Relaxed surfaces of SrTa4O11 (P6322)

Miller indices refer to the conventional cell with roughly a = 6.3 Å, c = 12.3 Å. A slab's termination, or an adsorbate's site, needn't be the most stable one. Unless it was free, the lattice is the bulk crystal's, which may come from another functional.

A (10-10) slab with H added as an adsorbate (1 H, 44 O, 4 Sr and 16 Ta atoms, net moment 1 μB), relaxed in r2SCAN with the first 20 atoms held:
65
Lattice="6.2633 0 0 0 12.356 0 0 0 25.5363" pbc="T T F"
O 1.901 7.727 6.251
O 4.352 10.81 6.25
O 5.039 1.902 6.397
O 1.214 4.279 6.397
Sr 6.258 9.268 6.881
O 6.011 6.532 7.026
O 0.241 12.004 7.026
Ta 4.491 0.043 7.064
Ta 1.762 6.138 7.064
Ta 6.258 3.09 7.231
O 2.669 0.186 7.671
O 3.584 5.995 7.671
O 0.851 2.023 8.449
O 5.402 4.158 8.449
Ta 5.18 6.248 8.719
Ta 1.072 12.289 8.719
O 4.917 0.017 8.917
O 1.336 6.163 8.917
O 5.477 8.134 9.092
O 0.776 10.402 9.092
O 3.756 6.246 10.315
O 2.501 12.295 10.303
O 6.059 5.673 10.54
O 0.197 0.475 10.565
Ta 0.007 9.257 10.564
Sr 6.259 3.09 10.741
O 1.528 8.086 10.756
O 4.741 10.456 10.779
Ta 4.457 0.027 10.867
Ta 1.797 6.127 10.897
O 4.129 1.912 11.232
O 2.138 4.242 11.197
O 5.277 8.113 11.852
O 0.986 10.428 11.863
Ta 4.924 6.203 12.137
Ta 1.357 12.33 12.15
O 1.584 1.897 12.293
O 4.651 4.268 12.284
Sr 3.128 9.253 12.297
Ta 3.136 3.084 12.528
O 2.93 6.683 12.493
O 3.325 11.854 12.478
O 0.625 6.114 12.722
O 5.655 0.045 12.799
O 2.327 4.237 13.949
O 3.853 1.952 13.985
O 4.476 6.195 14.118
O 1.902 0.007 14.221
Ta 4.255 0.04 14.23
Ta 2.04 6.132 14.308
O 2.29 8.21 14.581
O 4.001 10.364 14.627
O 0.457 6.371 15.369
O 5.818 12.106 15.46
Ta 3.163 9.245 15.82
O 2.88 5.826 16.009
Ta 4.896 6.209 15.971
Ta 1.319 12.263 16.013
O 3.518 0.419 16.147
Sr 3.058 3.194 16.156
O 4.384 8.058 16.659
O 2.01 10.481 16.704
H 4.116 0.07 16.814
O 5.035 4.615 16.791
O 1.278 1.486 16.866

A (10-10) slab with H added as an adsorbate (1 H, 44 O, 4 Sr and 16 Ta atoms, net moment 1 μB), relaxed in r2SCAN with the first 20 atoms held:
65
Lattice="6.2633 0 0 0 12.356 0 0 0 25.5363" pbc="T T F"
O 1.901 7.727 6.251
O 4.352 10.81 6.25
O 5.039 1.902 6.397
O 1.214 4.279 6.397
Sr 6.258 9.268 6.881
O 6.011 6.532 7.026
O 0.241 12.004 7.026
Ta 4.491 0.043 7.064
Ta 1.762 6.138 7.064
Ta 6.258 3.09 7.231
O 2.669 0.186 7.671
O 3.584 5.995 7.671
O 0.851 2.023 8.449
O 5.402 4.158 8.449
Ta 5.18 6.248 8.719
Ta 1.072 12.289 8.719
O 4.917 0.017 8.917
O 1.336 6.163 8.917
O 5.477 8.134 9.092
O 0.776 10.402 9.092
O 3.729 6.252 10.327
O 2.489 12.319 10.323
Ta 0.002 9.263 10.548
O 0.18 0.516 10.552
O 6.046 5.677 10.553
O 4.723 10.454 10.729
Sr 0.003 3.096 10.757
O 1.512 8.064 10.77
Ta 4.455 0.008 10.897
Ta 1.804 6.131 10.892
O 4.106 1.954 11.235
O 2.137 4.247 11.309
O 5.271 8.121 11.833
O 0.962 10.422 11.847
Ta 4.881 6.231 12.14
Ta 1.307 12.332 12.149
Sr 3.113 9.267 12.216
O 1.578 1.913 12.361
O 4.65 4.287 12.378
Ta 3.173 3.033 12.536
O 3.293 11.824 12.483
O 2.93 6.656 12.584
O 5.594 0.029 12.723
O 0.613 6.101 12.712
O 3.861 1.856 13.987
O 4.823 6.423 14.08
H 0.825 9.098 14.069
O 1.721 12.249 14.122
O 2.404 4.277 14.168
Ta 1.788 6.044 14.254
O 1.582 8.543 14.299
Ta 4.166 12.262 14.322
O 3.828 10.183 14.519
O 5.754 11.933 15.356
O 2.886 7.048 15.539
O 0.503 6.037 15.674
Ta 3 9.064 15.744
Ta 4.889 6.474 15.936
O 3.32 0.22 16.014
Ta 1.308 12.142 15.973
Sr 3.086 2.792 16.189
O 4.559 8.333 16.639
O 1.873 10.28 16.638
O 4.279 4.964 16.696
O 1.116 1.369 16.807

A (10-10) slab with H added as an adsorbate (1 H, 44 O, 4 Sr and 16 Ta atoms, net moment 1 μB), relaxed in r2SCAN with the first 20 atoms held:
65
Lattice="6.2633 0 0 0 12.356 0 0 0 25.5363" pbc="T T F"
O 1.901 7.727 6.251
O 4.352 10.81 6.25
O 5.039 1.902 6.397
O 1.214 4.279 6.397
Sr 6.258 9.268 6.881
O 6.011 6.532 7.026
O 0.241 12.004 7.026
Ta 4.491 0.043 7.064
Ta 1.762 6.138 7.064
Ta 6.258 3.09 7.231
O 2.669 0.186 7.671
O 3.584 5.995 7.671
O 0.851 2.023 8.449
O 5.402 4.158 8.449
Ta 5.18 6.248 8.719
Ta 1.072 12.289 8.719
O 4.917 0.017 8.917
O 1.336 6.163 8.917
O 5.477 8.134 9.092
O 0.776 10.402 9.092
O 3.767 6.226 10.311
O 2.491 12.311 10.303
O 6.072 5.656 10.547
O 0.181 0.508 10.553
Ta 0.013 9.256 10.563
O 1.522 8.072 10.736
Sr 6.257 3.089 10.765
O 4.753 10.473 10.764
Ta 4.44 0.04 10.898
Ta 1.811 6.111 10.9
O 4.117 1.933 11.277
O 2.145 4.243 11.25
O 5.286 8.099 11.821
O 0.989 10.423 11.845
Ta 4.948 6.197 12.134
Ta 1.297 12.33 12.135
Sr 3.148 9.257 12.203
O 1.594 1.912 12.333
O 4.654 4.269 12.34
O 2.959 6.698 12.478
O 3.29 11.876 12.485
Ta 3.133 3.063 12.61
O 0.652 6.142 12.734
O 5.629 0.065 12.769
O 2.38 4.333 13.995
O 3.803 1.915 14.084
O 4.514 6.254 14.119
O 4.355 10.15 14.249
O 1.784 12.3 14.163
Ta 2.096 6.266 14.308
Ta 4.19 12.289 14.307
O 2.406 8.314 14.539
O 0.501 6.585 15.359
O 5.712 12.323 15.534
Ta 3.335 9.506 15.65
Ta 4.948 6.392 15.949
O 2.931 5.977 16.022
Ta 1.312 12.211 15.954
O 3.273 11.474 16.085
Sr 3.162 3.394 16.158
H 0.625 9.502 16.311
O 1.383 10.091 16.426
O 4.476 8.3 16.559
O 1.718 1.414 16.74
O 5.127 4.819 16.8

A (10-10) slab with H added as an adsorbate (1 H, 44 O, 4 Sr and 16 Ta atoms, net moment 1 μB), relaxed in r2SCAN with the first 20 atoms held:
65
Lattice="6.2633 0 0 0 12.356 0 0 0 25.5363" pbc="T T F"
O 1.901 7.727 6.251
O 4.352 10.81 6.25
O 5.039 1.902 6.397
O 1.214 4.279 6.397
Sr 6.258 9.268 6.881
O 6.011 6.532 7.026
O 0.241 12.004 7.026
Ta 4.491 0.043 7.064
Ta 1.762 6.138 7.064
Ta 6.258 3.09 7.231
O 2.669 0.186 7.671
O 3.584 5.995 7.671
O 0.851 2.023 8.449
O 5.402 4.158 8.449
Ta 5.18 6.248 8.719
Ta 1.072 12.289 8.719
O 4.917 0.017 8.917
O 1.336 6.163 8.917
O 5.477 8.134 9.092
O 0.776 10.402 9.092
O 3.761 6.25 10.311
O 2.507 12.264 10.323
O 0.2 0.508 10.541
O 6.069 5.682 10.541
Ta 0.002 9.264 10.557
Sr 0.003 3.085 10.747
O 1.524 8.088 10.758
O 4.733 10.466 10.797
Ta 4.457 0.037 10.913
Ta 1.807 6.143 10.895
O 4.096 1.951 11.163
O 2.131 4.24 11.188
O 0.99 10.415 11.816
O 5.271 8.124 11.852
Ta 4.947 6.217 12.13
Ta 1.344 12.312 12.124
O 4.655 4.286 12.268
Sr 3.135 9.301 12.317
O 1.592 1.882 12.386
Ta 3.147 3.082 12.484
O 2.954 6.692 12.492
O 3.311 11.971 12.572
O 5.635 0.084 12.715
O 0.651 6.135 12.72
O 3.967 2.037 13.934
O 2.346 4.261 13.935
O 4.515 6.195 14.116
O 1.48 11.913 14.107
Ta 2.099 6.141 14.302
Ta 4.386 0.149 14.355
O 2.415 8.231 14.585
O 4.162 10.4 14.657
O 0.511 6.412 15.363
O 5.777 12.315 15.706
Ta 3.291 9.276 15.807
O 3.223 0.572 15.908
Ta 1.415 12.189 15.903
O 2.941 5.824 16.006
Ta 4.958 6.202 15.957
Sr 3.132 3.195 16.074
O 2.032 10.456 16.641
O 5.125 4.58 16.734
O 4.46 8.048 16.66
O 1.194 1.643 16.809
H 0.275 1.9 16.936

A (10-10) slab (44 O, 4 Sr and 16 Ta atoms), relaxed in r2SCAN with the first 20 atoms held:
64
Lattice="6.2633 0 0 0 12.356 0 0 0 25.5363" pbc="T T F"
O 1.901 7.727 6.251
O 4.352 10.81 6.25
O 5.039 1.902 6.397
O 1.214 4.279 6.397
Sr 6.258 9.268 6.881
O 6.011 6.532 7.026
O 0.241 12.004 7.026
Ta 4.491 0.043 7.064
Ta 1.762 6.138 7.064
Ta 6.258 3.09 7.231
O 2.669 0.186 7.671
O 3.584 5.995 7.671
O 0.851 2.023 8.449
O 5.402 4.158 8.449
Ta 5.18 6.248 8.719
Ta 1.072 12.289 8.719
O 4.917 0.017 8.917
O 1.336 6.163 8.917
O 5.477 8.134 9.092
O 0.776 10.402 9.092
O 3.754 6.253 10.319
O 2.499 12.283 10.318
O 0.196 0.5 10.538
O 6.056 5.68 10.538
Ta 6.259 9.268 10.558
Sr 6.258 3.09 10.734
O 1.521 8.088 10.755
O 4.731 10.447 10.756
Ta 4.464 0.031 10.899
Ta 1.789 6.146 10.899
O 4.112 1.935 11.181
O 2.142 4.245 11.181
O 5.273 8.113 11.851
O 0.98 10.424 11.85
Ta 4.92 6.211 12.137
Ta 1.333 12.326 12.138
O 1.6 1.91 12.276
O 4.652 4.27 12.277
Sr 3.126 9.267 12.297
Ta 3.128 3.089 12.476
O 2.925 6.678 12.498
O 3.328 11.858 12.498
O 5.631 0.074 12.718
O 0.622 6.105 12.717
O 3.909 1.956 13.941
O 2.344 4.223 13.941
O 4.467 6.193 14.118
O 1.784 12.341 14.118
Ta 4.205 0.068 14.316
Ta 2.049 6.11 14.316
O 2.27 8.201 14.586
O 3.982 10.336 14.585
O 0.453 6.363 15.365
O 5.8 12.171 15.366
Ta 3.126 9.268 15.803
O 3.373 0.357 16.009
O 2.88 5.824 16.009
Ta 4.894 6.22 15.972
Ta 1.36 12.315 15.972
Sr 3.127 3.09 16.154
O 4.345 8.079 16.637
O 1.908 10.457 16.639
O 1.219 1.547 16.786
O 5.033 4.63 16.784
